Relaxed structures from a DFT study of an ordered monolayer of the thiol C12H26S (R-SH → RS* + ½ H2, R = dodecyl) on bare Ag(111)

They can include metastable forms, forms that only their symmetry keeps from distorting, and reference structures, such as a clean host or a free molecule. Many lattices were held, and may come from another functional. Learned potentials proposed many of the starting structures, and made any amorphous part.

A free molecule (12 C, 26 H and 1 S atoms), relaxed in rev-vdW-DF2:
39
pbc="F F F"
S -0.53 0.229 -8.33
C 0.426 0.047 -6.785
C -0.409 0.136 -5.513
C 0.443 0.029 -4.246
C -0.382 0.111 -2.961
C 0.459 -0.002 -1.689
C -0.368 0.079 -0.406
C 0.47 -0.037 0.867
C -0.359 0.043 2.149
C 0.476 -0.07 3.424
C -0.353 0.011 4.705
C 0.481 -0.097 5.982
C -0.362 -0.015 7.254
H -1.307 -0.865 -8.16
H 1.159 0.87 -6.825
H 0.996 -0.894 -6.821
H -1.165 -0.67 -5.517
H -0.97 1.087 -5.512
H 1.006 -0.923 -4.258
H 1.202 0.834 -4.244
H -0.941 1.065 -2.947
H -1.146 -0.69 -2.967
H 1.222 0.798 -1.684
H 1.018 -0.957 -1.705
H -0.926 1.034 -0.391
H -1.133 -0.721 -0.414
H 1.234 0.764 0.876
H 1.028 -0.992 0.852
H -1.123 -0.758 2.14
H -0.919 0.997 2.163
H 1.24 0.731 3.432
H 1.036 -1.025 3.411
H -0.915 0.965 4.717
H -1.115 -0.791 4.699
H 1.042 -1.049 5.968
H 1.24 0.706 5.987
H -0.91 0.939 7.304
H -1.107 -0.827 7.287
H 0.259 -0.093 8.159

A free molecule (12 C, 26 H and 1 S atoms), relaxed in rev-vdW-DF2:
39
pbc="F F F"
S -0.783 -0.006 -8.216
C 0.328 -0.007 -6.759
C -0.516 0.001 -5.488
C 0.346 -0.002 -4.223
C -0.476 0.004 -2.934
C 0.385 0.004 -1.671
C -0.429 0.005 -0.378
C 0.434 0.005 0.884
C -0.379 0.003 2.178
C 0.484 -0.001 3.44
C -0.328 0 4.734
C 0.533 -0.003 5.997
C -0.294 -0.001 7.282
H 0.183 -0.015 -9.161
H 0.973 0.883 -6.796
H 0.966 -0.904 -6.79
H -1.171 0.891 -5.488
H -1.182 -0.88 -5.484
H 1.006 -0.89 -4.231
H 1.016 0.878 -4.234
H -1.144 -0.877 -2.922
H -1.137 0.892 -2.926
H 1.051 0.886 -1.684
H 1.05 -0.881 -1.683
H -1.096 -0.878 -0.364
H -1.095 0.89 -0.365
H 1.098 0.889 0.871
H 1.1 -0.879 0.87
H -1.046 -0.879 2.19
H -1.044 0.888 2.194
H 1.148 -0.887 3.425
H 1.153 0.881 3.428
H -0.993 0.884 4.749
H -0.996 -0.883 4.748
H 1.195 -0.887 5.982
H 1.199 0.879 5.982
H -0.948 -0.887 7.332
H -0.939 0.891 7.336
H 0.347 -0.006 8.177

A slab (20 Ag, 24 C, 50 H and 2 S atoms), relaxed in rev-vdW-DF2 with the first 10 atoms held:
96
Lattice="-7.2064 2.4964 0 0 -4.9927 0 0 0 42" pbc="T T F"
Ag -2.882 -3.328 1
Ag 0 -3.328 1
Ag -4.324 -0.832 1
Ag -1.441 -0.832 1
Ag -5.765 1.664 1
Ag -1.441 -4.161 3.354
Ag -5.765 -1.664 3.354
Ag -2.883 -1.664 3.354
Ag 0 -1.664 3.354
Ag -4.324 0.832 3.354
Ag -4.35 -2.545 5.706
Ag -1.451 -2.528 5.705
Ag -5.792 -0.025 5.72
Ag -2.894 -0.044 5.717
Ag -0.006 -0.002 5.761
Ag -2.893 -3.462 8.028
Ag -4.425 -0.871 8.012
Ag -1.383 -0.858 8.058
Ag -5.769 1.651 8.115
Ag -0.059 -3.354 8.195
S -3.008 -1.819 9.879
S -6.19 0.393 10.245
H -0.819 -0.658 10.976
H -6.431 -2.395 11.21
C -6.997 1.658 11.329
H -4.027 -3.424 11.371
C -3.239 -2.661 11.506
H -2.286 -3.177 11.724
H -4.564 -1.174 12.324
H -2.853 -0.8 12.522
C -3.586 -1.627 12.57
C -6.982 1.192 12.782
H -0.468 -2.158 12.909
H -5.975 0.809 13.035
H -1.127 0.241 13.498
H -6.621 -1.849 13.638
C -0.137 -0.181 13.759
C -3.606 -2.189 13.994
H -4.358 -2.995 14.078
H -2.627 -2.657 14.221
H -4.884 -0.639 14.792
H -3.159 -0.28 14.9
C -3.9 -1.094 15.02
C -0.146 -0.64 15.218
H -0.895 -1.444 15.351
H -6.372 1.398 15.46
H -1.407 -4.044 15.975
H -6.884 -1.204 16.073
C -0.427 -4.504 16.21
C -3.891 -1.57 16.472
H -4.646 -2.368 16.609
H -2.912 -2.037 16.7
H -5.13 0.032 17.231
H -3.397 0.357 17.321
C -4.154 -0.438 17.465
C -0.42 0.033 17.67
H -1.178 -0.761 17.814
H -6.65 2.06 17.902
H -1.656 -3.351 18.427
H -7.128 -0.534 18.513
C -0.68 -3.823 18.66
C -4.147 -0.886 18.926
H -4.912 -1.672 19.076
H -3.174 -1.364 19.159
H -5.369 0.736 19.676
H -3.631 1.047 19.753
C -4.395 0.26 19.907
C -0.67 -4.269 20.122
H -1.429 -0.068 20.274
H -6.9 -2.242 20.356
H -1.908 -2.66 20.873
H -0.174 -2.327 20.936
C -0.926 -3.123 21.101
C -4.382 -0.184 21.37
H -5.142 -0.976 21.52
H -3.407 -0.657 21.6
H -5.618 1.42 22.132
H -3.884 -3.241 22.202
C -4.637 0.955 22.356
C -0.899 -3.552 22.567
H -1.647 -4.35 22.734
H -7.122 -1.512 22.796
H -2.148 -1.961 23.321
H -0.423 -1.595 23.347
C -1.156 -2.4 23.539
C -4.613 0.503 23.817
H -5.34 -0.318 23.952
H -3.622 0.067 24.045
H -5.924 2.046 24.625
H -4.196 -2.54 24.7
C -4.918 1.629 24.803
C -1.089 -2.821 25.006
H -1.831 -3.603 25.231
H -0.095 -3.225 25.257
H -1.283 -1.973 25.681
H -4.883 1.278 25.845

A slab (20 Ag, 24 C, 50 H and 2 S atoms), relaxed in rev-vdW-DF2 with the first 10 atoms held:
96
Lattice="-7.2064 2.4964 0 0 -4.9927 0 0 0 42" pbc="T T F"
Ag -2.882 -3.328 1
Ag 0 -3.328 1
Ag -4.324 -0.832 1
Ag -1.441 -0.832 1
Ag -5.765 1.664 1
Ag -1.441 -4.161 3.354
Ag -5.765 -1.664 3.354
Ag -2.883 -1.664 3.354
Ag 0 -1.664 3.354
Ag -4.324 0.832 3.354
Ag -4.318 -2.531 5.702
Ag -1.466 -2.53 5.713
Ag -0.035 -0.053 5.684
Ag -5.765 -0.045 5.707
Ag -2.895 -0.019 5.799
Ag -0.049 -3.396 7.99
Ag -5.774 1.575 7.988
Ag -4.286 -0.876 8.122
Ag -1.429 -0.892 8.133
Ag -2.911 -3.382 8.197
S -5.743 -1.854 9.987
S -1.647 -2.295 10.247
H -5.342 0.822 10.675
C -5.168 -3.189 11.142
H -3.352 -0.734 11.051
H -4.079 -3.049 11.246
H -1.704 -0.082 11.212
C -2.325 -0.982 11.369
H -6.922 1.497 12.336
C -5.899 1.881 12.472
H -6.752 -1.13 12.7
C -2.293 -1.397 12.843
H -5.007 -1.185 12.929
H -3.068 -2.156 13.049
H -1.329 -1.879 13.085
C -5.94 -1.737 13.142
H -5.395 1.164 13.148
H -3.421 0.352 13.452
H -1.675 0.551 13.537
C -2.489 -0.17 13.742
C -6.116 -1.858 14.655
H -7.014 -2.464 14.88
H -7.102 0.029 15.047
H -5.263 -2.435 15.064
H -5.342 0.108 15.101
C -2.53 -0.47 15.242
C -6.204 -0.523 15.385
H -3.379 -1.139 15.472
H -1.62 -1.029 15.535
H -3.546 -3.633 15.79
H -1.79 -3.515 15.807
C -2.628 0.809 16.076
C -6.226 -0.678 16.903
H -7.083 -1.309 17.204
H -5.322 -1.235 17.22
H -7.197 1.201 17.349
H -5.438 1.289 17.325
C -2.628 0.589 17.589
C -6.282 0.652 17.647
H -3.479 -0.055 17.875
H -1.719 0.029 17.88
H -3.598 -2.535 18.092
H -1.838 -2.449 18.069
C -2.683 -3.094 18.376
C -6.252 0.498 19.166
H -7.098 -0.135 19.491
H -5.338 -0.055 19.458
H -5.452 -2.529 19.568
H -0.004 -0.115 19.605
C -2.653 -3.28 19.892
C -6.296 1.833 19.903
H -1.742 -3.842 20.174
H -3.501 1.075 20.205
H -1.848 -1.324 20.343
H -3.607 -1.404 20.393
C -2.691 -1.963 20.666
C -6.258 1.704 21.425
H -5.348 1.15 21.727
H -7.19 -1.383 21.818
H -5.432 -1.328 21.783
H -7.11 1.088 21.769
C -6.285 -1.935 22.133
C -2.638 -2.143 22.184
H -3.467 -2.799 22.509
H -1.71 -2.683 22.457
H -1.887 -0.162 22.602
H -3.64 -0.304 22.728
C -2.693 -0.829 22.96
C -6.254 -2.044 23.656
H -5.365 -2.602 23.993
H -7.14 2.416 24.036
H -6.228 -1.051 24.134
C -2.572 -1.025 24.47
H -1.633 -1.544 24.727
H -3.401 -1.636 24.861
H -2.581 -0.063 25.008

A slab (20 Ag, 24 C, 50 H and 2 S atoms), relaxed in rev-vdW-DF2 with the first 10 atoms held:
96
Lattice="-7.2064 2.4964 0 0 -4.9927 0 0 0 42" pbc="T T F"
Ag -2.882 -3.328 1
Ag 0 -3.328 1
Ag -4.324 -0.832 1
Ag -1.441 -0.832 1
Ag -5.765 1.664 1
Ag -1.441 -4.161 3.354
Ag -5.765 -1.664 3.354
Ag -2.883 -1.664 3.354
Ag 0 -1.664 3.354
Ag -4.324 0.832 3.354
Ag -4.336 -2.542 5.693
Ag -1.446 -2.52 5.712
Ag -5.783 -0.041 5.704
Ag -2.878 -0.045 5.748
Ag -0.036 -0.027 5.736
Ag -2.844 -3.398 8.038
Ag -4.349 -0.826 8.04
Ag -5.847 1.607 7.999
Ag -0.021 -3.403 8.105
Ag -1.513 -0.897 8.213
S -4.438 -2.467 9.905
S -0.374 -2.105 10.226
H -2.227 -3.519 10.977
H -0.641 -4.302 11.2
C -1.193 -3.353 11.32
H -5.366 -0.767 11.354
C -4.611 -1.559 11.503
H -3.635 -1.08 11.698
H -5.991 2.023 12.361
H -4.295 -3.411 12.551
C -4.993 -2.554 12.591
C -1.157 -2.882 12.771
H -1.831 -2.014 12.898
H -0.14 -2.518 13.013
H -2.537 0.6 13.506
H -0.832 0.155 13.631
C -1.535 -3.992 13.756
C -4.977 -1.971 14.005
H -5.699 -1.137 14.087
H -3.979 -1.537 14.216
H -6.296 1.52 14.829
H -4.581 1.109 14.924
C -5.296 -3.046 15.045
C -1.517 -3.527 15.213
H -2.246 -2.705 15.348
H -0.524 -3.09 15.442
H -2.807 -0.094 15.984
H -1.083 -0.47 16.076
C -1.816 0.348 16.212
C -5.258 -2.563 16.492
H -5.989 -1.744 16.634
H -4.264 -2.124 16.708
H -4.807 0.492 17.34
H -6.533 0.861 17.262
C -5.543 1.306 17.489
C -1.792 -4.182 17.669
H -2.536 -3.374 17.812
H -0.807 -3.726 17.892
H -3.051 -0.77 18.442
H -1.322 -1.123 18.519
C -2.065 -0.315 18.665
C -5.515 1.752 18.949
H -6.258 -2.434 19.104
H -4.528 -2.789 19.175
H -6.773 0.16 19.702
H -5.043 -0.192 19.776
C -5.787 0.613 19.931
C -2.04 0.139 20.125
H -1.053 -4.401 20.349
H -2.782 0.946 20.273
H -3.301 -1.441 20.894
H -1.573 -1.803 20.961
C -2.312 -0.993 21.116
C -5.761 1.056 21.393
H -6.501 1.866 21.544
H -4.774 1.505 21.62
H -5.305 -0.887 22.234
H -7.031 -0.518 22.161
C -6.04 -0.074 22.384
C -2.277 -0.547 22.578
H -3.01 0.268 22.732
H -1.285 -0.108 22.802
H -1.847 -2.504 23.387
H -3.564 -2.101 23.35
C -2.563 -1.68 23.564
C -6.008 0.384 23.843
H -6.722 1.217 23.975
H -5.009 0.805 24.067
H -0.135 -3.634 24.66
H -5.617 -1.567 24.741
C -6.331 -0.732 24.835
C -2.491 -1.241 25.026
H -3.212 -0.432 25.234
H -1.487 -0.863 25.279
H -2.716 -2.074 25.712
H -6.292 -0.374 25.876

A slab (12 Ag, 12 C, 25 H and 1 S atoms), relaxed in rev-vdW-DF2 with the first 6 atoms held:
50
Lattice="-4.3238 2.4964 0 0 -4.9927 0 0 0 42" pbc="T T F"
Ag 0 -3.328 1
Ag -1.441 -0.832 1
Ag -2.882 1.664 1
Ag -2.883 -1.664 3.354
Ag 0 -1.664 3.354
Ag -1.441 0.832 3.354
Ag -2.869 0.009 5.718
Ag -4.303 2.476 5.742
Ag -1.451 -2.464 5.752
Ag -4.31 -0.829 7.995
Ag -2.891 -3.297 8.152
Ag -1.408 -0.84 8.159
S -2.225 0.38 10.211
H -0.647 -2.76 10.438
C -0.924 -3.622 11.068
H -0.031 -4.258 11.188
H -2.399 -2.582 12.248
C -1.445 -3.118 12.41
H -0.247 -1.322 12.413
H -1.672 -3.976 13.07
C -0.448 -2.176 13.088
H -3.8 -0.197 13.215
H -1.913 -1.156 14.311
H -4.093 -2.334 14.435
C -0.936 -1.661 14.441
H -1.128 -2.517 15.116
C -4.278 1.797 15.107
H -3.297 1.294 15.226
H -1.409 0.314 16.351
H -3.582 -0.863 16.468
C -0.428 -0.189 16.468
C -3.767 -1.727 17.136
H -0.613 -1.051 17.138
H -2.787 -2.232 17.251
H -0.893 -3.211 18.388
C -4.238 -1.223 18.501
H -3.065 0.596 18.508
H -0.101 -4.585 19.166
C -3.247 -0.273 19.171
H -2.267 -0.783 19.271
H -2.506 -2.965 20.543
H -0.346 -1.752 20.454
C -3.695 0.224 20.547
H -3.877 -0.643 21.211
C -2.681 1.159 21.204
H -1.709 0.637 21.278
H -4.065 2.19 22.541
C -3.109 1.641 22.588
H -2.358 -2.678 23.032
H -3.249 0.792 23.278

A slab (12 Ag, 12 C, 25 H and 1 S atoms), relaxed in rev-vdW-DF2 with the first 6 atoms held:
50
Lattice="-4.3238 2.4964 0 0 -4.9927 0 0 0 42" pbc="T T F"
Ag 0 -3.328 1
Ag -1.441 -0.832 1
Ag -2.882 1.664 1
Ag -2.883 -1.664 3.354
Ag 0 -1.664 3.354
Ag -1.441 0.832 3.354
Ag -1.462 -2.498 5.709
Ag -2.887 0.016 5.739
Ag -0.023 -0.023 5.755
Ag -0.047 -3.317 8.009
Ag -1.42 -0.82 8.127
Ag -2.888 1.602 8.138
S -2.673 -1.801 10.085
H -0.558 -2.613 11.015
C -1.463 -2.148 11.441
H -0.612 -0.173 11.495
H -1.951 -2.886 12.101
C -1.139 -0.859 12.183
H -2.086 -0.356 12.463
H -3.688 0.883 13.183
H -3.7 -1.617 13.441
C -0.297 -1.077 13.443
C -4.277 -2.255 14.137
H -0.84 -1.736 14.147
H -0.891 -4.196 14.342
H -2.572 -2.998 15.249
C -3.502 -2.427 15.442
H -2.538 -0.489 15.421
C -3.151 -1.1 16.112
H -4.094 1.945 16.142
H -4.08 -0.519 16.281
H -1.488 -1.854 17.276
C -2.412 -1.264 17.44
H -1.421 0.661 17.426
H -3.032 -1.867 18.131
C -2.054 0.062 18.109
H -2.977 0.655 18.26
H -0.413 -0.701 19.295
C -1.34 -0.113 19.448
H -0.349 -3.181 19.476
C -0.996 -3.788 20.139
H -1.973 -0.724 20.12
H -1.921 -3.196 20.278
H -3.699 -2.058 21.344
C -0.306 -3.977 21.49
H -3.661 0.472 21.571
H -0.947 0.394 22.141
C -4.313 -0.163 22.192
H -0.91 -2.088 22.392
H -3.805 -0.328 23.155

A slab (12 Ag, 12 C, 25 H and 1 S atoms), relaxed in rev-vdW-DF2 with the first 6 atoms held:
50
Lattice="-4.3238 2.4964 0 0 -4.9927 0 0 0 42" pbc="T T F"
Ag 0 -3.328 1
Ag -1.441 -0.832 1
Ag -2.882 1.664 1
Ag -2.883 -1.664 3.354
Ag 0 -1.664 3.354
Ag -1.441 0.832 3.354
Ag -1.425 -2.501 5.742
Ag -2.881 -0.01 5.718
Ag -0.027 -0.006 5.747
Ag -2.886 -3.313 8.019
Ag -0.03 -3.349 8.127
Ag -1.406 -0.87 8.151
S -2.891 -0.257 10.105
H -3.346 -2.481 11.024
H -1.085 -3.659 11.439
C -3.279 -1.466 11.449
C -0.245 -3.559 12.149
H -2.419 -1.436 12.139
H -0.19 -2.488 12.423
H -0.537 -0.47 13.146
C -0.524 -4.387 13.405
H -2.674 0.813 13.355
H -4.021 -1.763 14.129
C -1.847 0.986 14.068
H -1.851 -2.917 14.271
H -2.092 -0.857 15.18
H -4.276 0.387 15.308
C -2.118 0.234 15.37
C -3.452 0.604 16.016
H -1.297 0.431 16.086
H -3.486 1.699 16.185
H -3.666 -1.212 17.175
H -1.547 -2.489 17.288
C -3.71 -0.117 17.338
C -0.721 -2.249 17.985
H -2.888 0.109 18.045
H -0.768 -1.153 18.137
H -0.914 -4.05 19.171
C -0.956 -2.953 19.322
H -3.119 -2.838 19.314
H -0.122 -2.716 20.01
C -2.279 -2.583 19.99
H -2.327 -1.484 20.123
H -2.456 0.631 21.205
C -2.489 -3.264 21.342
H -0.341 -0.626 21.384
H -1.64 -3.019 22.006
C -3.799 2.123 22.018
H -3.836 -1.783 22.204
H -3.93 1.613 22.984

A slab (28 Ag, 24 C, 50 H and 2 S atoms), relaxed in rev-vdW-DF2 with the first 14 atoms held:
104
Lattice="-10.089 -2.4964 0 0 -4.9927 0 0 0 42" pbc="T T F"
Ag -7.206 -5.825 1
Ag -4.324 -5.825 1
Ag -8.648 -3.328 1
Ag -5.765 -3.328 1
Ag -2.882 -3.328 1
Ag 0 -3.328 1
Ag -1.441 -0.832 1
Ag -8.648 -6.657 3.354
Ag -7.206 -4.161 3.354
Ag -4.324 -4.161 3.354
Ag -1.441 -4.161 3.354
Ag -5.765 -1.664 3.354
Ag -2.883 -1.664 3.354
Ag 0 -1.664 3.354
Ag -8.683 -4.99 5.729
Ag -5.771 -5.017 5.719
Ag -2.913 -5.012 5.713
Ag -0.021 -4.996 5.715
Ag -7.236 -2.517 5.703
Ag -4.335 -2.5 5.728
Ag -1.457 -2.544 5.77
Ag -7.22 -5.821 8.039
Ag -5.842 -3.311 8.034
Ag -1.471 -0.878 8.03
Ag -4.339 -5.91 8.125
Ag -8.663 -3.361 8.09
Ag -2.877 -3.362 8.126
Ag -0.003 -3.321 8.174
S -4.269 -4.297 10.062
S -9.528 -7.292 10.19
H -7.282 -5.172 10.832
H -7.187 -2.666 10.777
H -2.148 -5.082 10.971
H -1.919 -2.605 10.952
C -8.034 -2.164 11.273
C -2.961 -4.448 11.359
C -7.645 -5.749 11.706
C -2.431 -3.093 11.805
H -8.534 -5.216 12.089
H -3.279 -2.437 12.082
H -3.443 -4.978 12.198
H -8.301 -2.767 12.158
H -5.669 -6.338 12.36
H -5.682 -3.854 12.579
H -0.423 -1.363 12.644
H -0.617 -3.878 12.672
C -6.555 -5.826 12.785
C -1.461 -3.231 12.98
C -6.129 -4.482 13.374
C -0.922 -1.893 13.48
H -6.916 -6.476 13.607
H -7.022 -3.935 13.732
H -1.964 -3.757 13.815
H -1.768 -1.245 13.785
H -4.278 -5.249 14.207
H -9.182 -5.165 14.341
H -4.154 -2.727 14.293
H -9.045 -2.637 14.415
C -5.142 -4.637 14.534
C -10.045 -4.545 14.654
C -4.635 -3.312 15.1
C -9.536 -3.221 15.219
H -5.622 -5.221 15.345
H -5.495 -2.703 15.44
H -0.453 -2.619 15.462
H -0.308 -0.11 15.549
H -2.795 -4.111 15.92
H -7.702 -4.013 16.049
H -2.634 -1.593 16.017
H -7.565 -6.488 16.172
C -3.65 -3.49 16.256
C -8.563 -3.403 16.383
C -3.123 -2.173 16.825
C -8.052 -2.09 16.971
H -4.135 -4.069 17.067
H -9.056 -3.993 17.18
H -3.975 -1.553 17.166
H -8.913 -6.473 17.312
H -1.281 -2.974 17.633
H -6.217 -2.897 17.781
H -1.133 -0.459 17.786
H -6.069 -5.374 17.924
C -2.14 -2.366 17.98
C -7.074 -2.287 18.128
C -1.627 -1.057 18.577
C -6.554 -5.972 18.722
H -2.624 -2.964 18.776
H -2.486 -5.443 18.921
H -7.563 -2.881 18.924
H -7.408 -5.361 19.076
H -9.876 -4.347 19.394
H -4.72 -1.801 19.516
H -9.772 -6.801 19.597
H -4.542 -4.264 19.677
C -0.656 -1.26 19.741
C -5.567 -6.178 19.871
C -0.173 -4.939 20.353
C -5.042 -4.867 20.453
H -1.148 -1.873 20.519
H -6.056 -1.776 20.668
H -1.018 -4.364 20.766
H -5.865 -4.257 20.86
H -9.54 -2.612 21.169
H -4.317 -5.04 21.264

A slab (28 Ag, 24 C, 50 H and 2 S atoms), relaxed in rev-vdW-DF2 with the first 14 atoms held:
104
Lattice="-5.7651 -4.9927 0 1.4413 -7.4891 0 0 0 42" pbc="T T F"
Ag -4.324 -10.818 1
Ag -2.882 -8.321 1
Ag 0 -8.321 1
Ag -4.324 -5.825 1
Ag -1.441 -5.825 1
Ag -2.882 -3.328 1
Ag 0 -3.328 1
Ag -4.324 -9.153 3.354
Ag -1.441 -9.153 3.354
Ag -2.883 -6.657 3.354
Ag 0 -6.657 3.354
Ag -4.324 -4.161 3.354
Ag -1.441 -4.161 3.354
Ag 0 -1.664 3.354
Ag -2.925 -9.978 5.745
Ag -4.329 -7.48 5.709
Ag -1.456 -7.481 5.728
Ag 1.409 -7.483 5.703
Ag -2.905 -4.962 5.72
Ag -0.02 -4.987 5.698
Ag -1.471 -2.478 5.724
Ag -4.358 -5.82 8.048
Ag 0.001 -3.335 8.041
Ag -4.385 -10.84 8.067
Ag 0.003 -8.412 8.118
Ag -2.901 -8.218 8.093
Ag -1.51 -5.753 8.06
Ag -2.904 -3.337 8.112
S -2.641 -9.735 10.057
S 0.101 -6.809 10.062
H -4.168 -5.256 10.717
H -1.111 -2.933 10.804
H -5.283 -6.526 11.262
H -1.079 -8.503 11.405
H -2.3 -4.092 11.396
C -1.512 -9.514 11.478
C 1.186 -6.994 11.543
C -4.895 -5.522 11.51
C -1.875 -3.092 11.592
H -4.168 -10.982 11.73
H -2.276 -6.366 12.316
H -2.171 -9.543 12.363
H 0.488 -7.236 12.363
H 0.677 -3.91 12.432
H -3.456 -7.569 12.838
C -4.205 -5.537 12.883
H -0.518 -5.099 12.947
C -1.238 -3.065 12.98
C -3.077 -6.554 13.059
H -3.818 -4.524 13.101
C -0.127 -4.09 13.173
H -0.85 -2.052 13.194
H -4.971 -5.728 13.661
H -2.027 -3.243 13.739
H -0.568 -7.361 14.047
H -3.393 -9.898 14.127
C -2.507 -6.509 14.482
H -4.589 -11.084 14.644
H -1.766 -8.544 14.565
C 0.439 -4.056 14.59
H -2.132 -5.489 14.69
C -4.217 -10.063 14.848
H -4.951 -8.032 14.811
C -1.397 -7.521 14.762
H -3.332 -6.67 15.204
H -0.384 -4.229 15.313
H -0.323 -0.741 15.733
H -3.147 -3.289 15.817
C -0.846 -7.447 16.187
H -1.484 -1.97 16.23
C -3.667 -9.994 16.27
H -4.308 -4.516 16.317
C 0.297 -8.43 16.449
H -0.5 -6.417 16.395
H -3.322 -8.964 16.479
C -3.969 -3.486 16.533
H -1.665 -7.636 16.909
H -4.489 -10.182 16.989
H -4.378 -6.602 17.409
H -1.441 -4.133 17.51
H 0.259 -2.869 17.902
C -0.595 -0.877 17.875
H -2.57 -5.399 17.984
C -3.428 -3.412 17.959
H 1.167 -7.332 18.097
C -5.193 -6.826 18.126
H -1.67 -9.864 18.175
C -2.262 -4.364 18.217
H 0.033 -8.585 18.594
H -2.803 -11.117 18.674
H -2.629 -7.44 19.077
H 0.286 -4.981 19.173
H -3.713 -8.729 19.632
C -4.643 -6.754 19.551
C -1.728 -4.298 19.648
H -0.797 -6.27 19.733
C -3.444 -7.673 19.782
H -4.361 -5.71 19.775
C -0.527 -5.213 19.881
H -1.455 -3.253 19.881
H 0.318 -2.013 20.267
H -2.537 -4.56 20.354
H -3.042 -7.57 20.802
H -0.123 -5.108 20.9

A slab (28 Ag, 24 C, 50 H and 2 S atoms), relaxed in rev-vdW-DF2 with the first 14 atoms held:
104
Lattice="-5.7651 -4.9927 0 1.4413 -7.4891 0 0 0 42" pbc="T T F"
Ag -4.324 -10.818 1
Ag -2.882 -8.321 1
Ag 0 -8.321 1
Ag -4.324 -5.825 1
Ag -1.441 -5.825 1
Ag -2.882 -3.328 1
Ag 0 -3.328 1
Ag -4.324 -9.153 3.354
Ag -1.441 -9.153 3.354
Ag -2.883 -6.657 3.354
Ag 0 -6.657 3.354
Ag -4.324 -4.161 3.354
Ag -1.441 -4.161 3.354
Ag 0 -1.664 3.354
Ag -2.934 -9.962 5.731
Ag -4.348 -7.479 5.737
Ag -1.465 -7.476 5.712
Ag 1.427 -7.467 5.73
Ag -2.914 -4.993 5.724
Ag -0.031 -4.984 5.715
Ag -1.462 -2.485 5.688
Ag -0.022 -8.36 8.035
Ag -2.928 -3.304 8.045
Ag -0.098 -3.323 8.049
Ag -4.331 -10.758 8.128
Ag -2.828 -8.328 8.093
Ag -1.535 -5.765 8.079
Ag -4.375 -5.746 8.124
S -4.213 -7.442 9.987
S -0.121 -6.363 10.048
H -1.094 -3.361 10.703
H -2.25 -4.613 11.189
C -0.167 -5.17 11.453
H 0.816 -4.674 11.486
C -1.289 -4.14 11.462
H -4.503 -4.841 11.573
C -3.807 -6.884 11.702
H -2.741 -6.602 11.714
H -0.005 -1.026 11.883
C -4.73 -5.757 12.152
H -3.925 -7.774 12.344
H -0.258 -5.815 12.341
H -0.76 -9.044 12.413
H -1.981 -10.296 12.675
C -1.382 -3.521 12.858
C -2.443 -2.437 13.038
H -0.394 -3.108 13.141
H -3.992 -10.946 13.531
H -1.578 -4.332 13.588
H 0.538 -7.201 13.715
C -4.66 -5.471 13.658
H -3.636 -5.164 13.945
C -4.225 -11.884 14.07
H -4.868 -6.403 14.218
H -1.885 -7.518 14.299
C -1.106 -9.533 14.512
H -3.13 -8.765 14.46
C -2.135 -8.455 14.837
H -1.552 -1.714 14.87
H -2.784 -2.952 15.102
H 0.669 -4.59 15.335
H -0.572 -5.837 15.481
C -4.313 -11.59 15.567
H -3.323 -11.273 15.949
C 0.411 -5.519 15.883
H 1.2 -7.526 16.115
H -3.003 -6.169 16.222
C -2.22 -8.185 16.34
H -4.244 -7.418 16.356
H -1.221 -7.885 16.713
C -3.244 -7.122 16.731
H -2.46 -9.132 16.862
H -0.528 -3.2 17.108
H -1.766 -4.451 17.252
C 0.263 -5.201 17.371
C -0.788 -4.125 17.659
H -4.525 -9.869 17.778
H 0.001 -6.126 17.921
H -4.107 -4.88 18.141
C -3.317 -6.892 18.24
H -5.343 -6.133 18.277
H -2.317 -6.596 18.612
C -4.342 -5.836 18.648
H -3.553 -7.849 18.744
H -1.722 -1.796 18.9
H -2.967 -3.041 19.021
C -0.942 -3.803 19.147
C -1.99 -2.727 19.439
H 0.036 -3.479 19.553
H -1.204 -4.728 19.697
H -3.756 -11.057 20.059
H 0.758 -7.314 20.205
C -4.413 -5.601 20.157
C -3.996 -12.021 20.538
H -3.413 -5.311 20.527
H -1.459 -7.867 20.717
H -4.657 -6.553 20.664
H -2.736 -9.095 20.841
C -2.152 -2.419 20.929
C -1.737 -8.812 21.213
H -1.171 -2.125 21.346
H -2.441 -3.345 21.461
H -4.034 -11.856 21.626
H -1.827 -8.61 22.292
